Relaxed point defects in Al2Mo3O12 (Pbcn)

Each is one defect in a periodic cell, named by the atoms that it adds and removes. Nearby atoms may have rearranged, and its site needn't be the most stable one. Unless it was free, the lattice is the bulk crystal's, which may come from another functional.

One Mo vacancy (Al16Mo23O96, net moment 2 μB), relaxed in r2SCAN:
135
Lattice="0 9.0476 9.1303 0 0 -18.2605 -12.541 -18.0952 -9.1303" pbc="T T T"
O -12.284 -16.434 -23.301
O -9.467 -11.972 -23.076
O -11.503 -12.828 -21.578
O -10.392 -10.439 -21.134
O -4.16 -5.78 -20.005
O -11.833 -14.892 -19.579
Mo -10.628 -10.149 -19.414
O -7.161 -10.192 -19.322
O -10.452 -8.409 -19.103
O -12.245 -10.651 -18.984
O -6.581 -6.214 -18.882
Al -1.496 -2.131 -18.559
Al -4.79 -6.797 -18.55
O -9.473 -11.016 -18.41
O -3.182 -2.822 -18.153
Al -11.09 -15.764 -18.047
O -1.693 -0.555 -17.567
O -4.531 -5.309 -17.416
Mo -4.434 -3.564 -17.159
O -11.515 -14.297 -16.95
O -7.562 -9.875 -16.748
O -10.48 -7.579 -16.398
Mo -6.325 -8.865 -15.984
O -4.152 -3.261 -15.445
O -2.122 0.696 -15.291
O -5.163 -0.809 -15.088
O -11.647 -12.409 -14.789
O -7.122 -7.811 -14.834
Mo -8.129 -3.642 -14.837
Mo -10.769 -8.066 -14.712
O -10.892 -9.82 -14.584
O -8.093 -5.375 -14.551
O -12.247 -16.322 -14.378
O -6.594 -2.94 -14.336
Al -4.819 -2.279 -13.975
Al -1.62 2.043 -13.981
O -9.282 -11.767 -13.842
O -9.48 -7.477 -13.673
O -3.105 -1.638 -13.569
Al -11.037 -11.293 -13.404
Al -7.762 -6.814 -13.38
O -6.008 -6.149 -13.065
O -4.52 -3.726 -12.833
O -1.106 3.404 -12.752
Mo -4.466 -5.462 -12.583
O -1.708 0.731 -12.639
O -5.498 -1.31 -12.521
Mo -1.824 -1.028 -12.536
O -11.209 -12.763 -12.176
O -7.354 -8.267 -12.234
O -10.437 -10.237 -11.954
O -8.386 -5.785 -11.93
Mo -0.135 4.286 -11.561
Mo -12.383 -13.811 -11.38
Mo -6.276 -0.22 -11.393
O -4.212 -5.751 -10.86
O -2.135 -1.455 -10.855
O -5.055 0.8 -10.635
O -1.149 5.363 -10.604
O -11.521 -14.931 -10.327
Mo -10.681 -9.925 -10.234
Mo -8.043 -5.487 -10.228
O -10.634 -8.186 -9.979
O -7.696 -3.774 -9.999
O -12.261 -10.521 -9.755
O -6.616 -6.419 -9.797
Al -4.778 -6.828 -9.409
O -9.46 -10.718 -9.242
O -9.413 -5.97 -9.237
O -2.997 -3.116 -8.956
O -3.061 1.651 -9.034
Al -7.667 -2.306 -8.821
O -5.82 -2.67 -8.485
O -0.248 1.561 -8.526
O -4.749 -5.325 -8.26
O -1.817 -0.833 -8.243
Mo -4.4 -3.614 -8.02
Mo -1.812 0.922 -8.036
O -5.459 1.16 -8.036
O -0.832 5.961 -7.952
O -7.529 -9.867 -7.546
O -10.394 -7.645 -7.373
O -8.227 -3.375 -7.383
Mo -0.044 4.825 -6.872
Mo -6.303 -8.826 -6.811
O -4.1 -3.286 -6.321
O -2.081 1.288 -6.333
O -1.251 3.805 -6.086
O -5.191 -0.852 -5.995
O -11.899 -12.294 -5.944
Mo -10.733 -8.053 -5.693
O -7.062 -7.703 -5.687
Mo -8.064 -3.594 -5.636
O -10.869 -9.803 -5.498
O -8.199 -5.311 -5.301
O -6.473 -3.035 -5.154
Al -1.471 2.348 -4.87
Al -4.743 -2.307 -4.847
O -9.481 -7.47 -4.609
O -3.086 -1.516 -4.546
O -3.196 2.891 -4.455
Al -11.146 -11.313 -4.406
Al -7.804 -6.774 -4.211
O -0.293 7.283 -3.886
O -6.122 -6.008 -3.81
O -4.303 -3.78 -3.765
O -1.691 0.884 -3.706
Mo -4.472 -5.51 -3.461
Mo -1.827 -0.863 -3.508
O -0.785 3.421 -3.46
O -5.441 -1.356 -3.381
O -7.424 -8.249 -3.12
O -8.513 -5.867 -2.676
Mo -6.191 -0.236 -2.255
O -2.151 -1.239 -1.821
O -4.934 0.767 -1.526
O -0.895 5.276 -1.253
Mo -8.116 -5.452 -1.015
O -7.048 -1.141 -1.017
O -7.944 -3.703 -0.89
Al -1.377 6.758 -0.196
O -9.365 -6.046 0.103
Al -10.947 -7.01 0.164
O -3.028 1.812 0.189
Al -7.742 -2.245 0.318
O -0.148 1.692 0.542
O -5.971 -2.831 0.683
O -5.425 1.101 1.081
Mo -1.733 1.16 1.194
O -0.5 5.802 1.295
O -8.358 -3.363 1.698
O -0.039 6.558 2.304
O -1.673 2.688 2.544
O -3.396 2.577 4.662
O -0.297 7.452 5.168
